Relaxed crystal structures

CoNi3 (Pmma), relaxed in r2SCAN:
{"group": "Pmma", "cell": {"a": 4.007, "b": 4.905, "c": 4.302}, "sites": [["Co", "2e", 0.25, 0, 0.3413], ["Ni", "2f", 0.25, 0.5, 0.3365], ["Ni", "4k", 0.25, 0.2502, 0.8393]]}

Co3Ni (Pmma), relaxed in r2SCAN:
{"group": "Pmma", "cell": {"a": 3.994, "b": 4.949, "c": 4.289}, "sites": [["Ni", "2e", 0.25, 0, 0.3389], ["Co", "2f", 0.25, 0.5, 0.3278], ["Co", "4k", 0.25, 0.2501, 0.8369]]}

CoNi (Pmma), relaxed in r2SCAN:
{"group": "Pmma", "cell": {"a": 8.036, "b": 2.435, "c": 4.35}, "sites": [["Co", "2a", 0, 0, 0], ["Co", "2e", 0.25, 0, 0.3167], ["Ni", "2d", 0, 0.5, 0.5], ["Ni", "2f", 0.25, 0.5, 0.8152]]}

CoNi (Pbcm), relaxed in r2SCAN:
{"group": "Pbcm", "cell": {"a": 4.97, "b": 4.276, "c": 3.985}, "sites": [["Co", "4d", 0.124, 0.0822, 0.25], ["Ni", "4d", 0.3786, 0.5864, 0.25]]}

CoNi (Pmma), relaxed in PBEsol:
{"group": "Pmma", "cell": {"a": 3.981, "b": 2.435, "c": 4.295}, "sites": [["Co", "2e", 0.25, 0, 0.3391], ["Ni", "2f", 0.25, 0.5, 0.8381]]}
